Relaxed structures: P-3m1 TiSe2(0001) on Fm-3m TiN(100)

5 cells of TiSe2(0001) on 6 of TiN(100), with [1-100] along [011]; the film is strained by +1.3% and −2.5% in the plane and +1.1% along its normal. The learned potential PET-MAD placed the film on the substrate, for up to three pairs of terminations. DFT then relaxed up to 6 Å on each side of the interface, with the rest of the substrate held and the rest of the film rigid, and the same atoms of each slab alone.

The interface (36 N, 20 Se and 46 Ti atoms), relaxed in r2SCAN+rVV10:
102
Lattice="-5.9858 0 0 -2.9929 -8.9787 0 0 0 35.84" pbc="T T F"
N -5.984 -5.986 6.719
N -2.991 -5.986 6.719
N -5.984 -2.993 6.719
N -2.991 -2.993 6.719
N -5.984 0 6.719
N -2.991 0 6.719
Ti -7.482 -7.485 6.902
Ti -4.489 -7.485 6.902
Ti -7.482 -4.492 6.902
Ti -4.489 -4.492 6.902
Ti -4.489 -1.499 6.902
Ti -1.496 -1.499 6.902
N -7.482 -7.484 8.882
N -4.49 -7.484 8.882
Ti -5.988 -5.988 8.902
Ti -2.995 -5.988 8.902
N -4.49 -4.491 8.882
N -1.497 -4.491 8.882
Ti -5.988 -2.995 8.902
Ti -2.995 -2.995 8.902
N -4.49 -1.498 8.882
N -1.497 -1.498 8.882
Ti -2.995 -0.002 8.902
Ti -0.002 -0.002 8.902
Ti -7.485 -7.482 10.983
Ti -4.492 -7.482 10.983
N -5.986 -5.987 11.012
N -2.993 -5.987 11.012
Ti -4.492 -4.49 10.983
Ti -1.499 -4.49 10.983
N -5.986 -2.994 11.012
N -2.993 -2.994 11.012
Ti -4.492 -1.497 10.983
Ti -1.499 -1.497 10.983
N -2.993 -0.001 11.012
N -0.001 -0.001 11.012
N -7.484 -7.482 13.086
N -4.491 -7.483 13.085
Ti -5.987 -5.986 13.133
Ti -2.994 -5.985 13.128
N -4.491 -4.49 13.088
N -1.498 -4.489 13.088
Ti -5.986 -2.995 13.128
Ti -2.995 -2.994 13.133
N -4.491 -1.497 13.086
N -1.498 -1.497 13.086
Ti -2.995 -0.001 13.134
Ti -0.001 -0.001 13.124
Ti -7.496 -7.479 15.203
Ti -4.478 -7.48 15.203
N -2.994 -5.981 15.245
Ti -4.492 -4.49 15.209
Ti -1.498 -4.49 15.21
N -5.986 -2.998 15.244
Ti -4.504 -1.5 15.202
Ti -1.485 -1.501 15.203
N -2.993 -0.001 15.248
N -0.001 -0.001 15.236
N -5.986 -5.989 15.252
N -2.994 -2.991 15.252
Ti -2.996 -0.002 17.242
N -7.491 -7.486 17.296
N -4.479 -7.486 17.292
Ti -5.985 -6.029 17.278
Ti -2.992 -5.951 17.299
N -7.481 -4.49 17.303
N -4.489 -4.489 17.303
Ti -5.985 -3.027 17.299
Ti -2.992 -2.953 17.276
N -4.499 -1.495 17.295
N -1.485 -1.494 17.291
Ti -0.002 0.001 17.299
Se -3.001 -8.963 20.017
Se -5.964 -7.114 20.024
Se -2.988 -5.42 20.026
Se -5.982 -3.526 20.026
Se -2.969 -1.824 20.024
Ti -6.954 -8.959 21.547
Ti -3.971 -7.162 21.614
Ti -6.967 -5.367 21.594
Ti -3.973 -3.572 21.591
Ti -0.977 -1.777 21.616
Se -4.957 -8.959 23.089
Se -7.927 -7.179 23.086
Se -4.947 -5.362 23.097
Se -1.954 -3.579 23.098
Se -4.933 -1.766 23.086
Se -8.895 -8.963 26.117
Se -5.902 -7.167 26.117
Se -2.909 -5.371 26.117
Se -5.902 -3.576 26.117
Se -2.909 -1.78 26.117
Ti -6.887 -8.976 27.645
Ti -3.894 -7.18 27.645
Ti -6.887 -5.384 27.645
Ti -3.894 -3.588 27.645
Ti -0.901 -1.793 27.645
Se -4.871 -8.966 29.172
Se -7.864 -7.17 29.172
Se -4.871 -5.374 29.172
Se -1.878 -3.578 29.172
Se -4.871 -1.783 29.172

The strained slab of P-3m1 TiSe2(0001) alone (20 Se and 10 Ti atoms), relaxed in r2SCAN+rVV10:
30
Lattice="-5.9858 0 0 -2.9929 -8.9787 0 0 0 22.4" pbc="T T F"
Se -3.002 -8.958 6.545
Se -5.995 -7.162 6.547
Se -3.002 -5.367 6.546
Se -5.995 -3.572 6.545
Se -3.002 -1.776 6.545
Ti -6.968 -8.964 8.076
Ti -3.977 -7.169 8.078
Ti -6.971 -5.372 8.08
Ti -3.977 -3.578 8.077
Ti -0.982 -1.782 8.075
Se -4.965 -8.954 9.604
Se -7.958 -7.159 9.604
Se -4.965 -5.362 9.604
Se -1.972 -3.566 9.603
Se -4.965 -1.771 9.603
Se -8.928 -8.955 12.673
Se -5.935 -7.159 12.673
Se -2.942 -5.363 12.673
Se -5.935 -3.568 12.673
Se -2.942 -1.772 12.673
Ti -6.92 -8.968 14.202
Ti -3.927 -7.172 14.202
Ti -6.92 -5.376 14.202
Ti -3.927 -3.58 14.202
Ti -0.934 -1.785 14.202
Se -4.904 -8.958 15.728
Se -7.897 -7.162 15.728
Se -4.904 -5.366 15.728
Se -1.911 -3.57 15.728
Se -4.904 -1.775 15.728
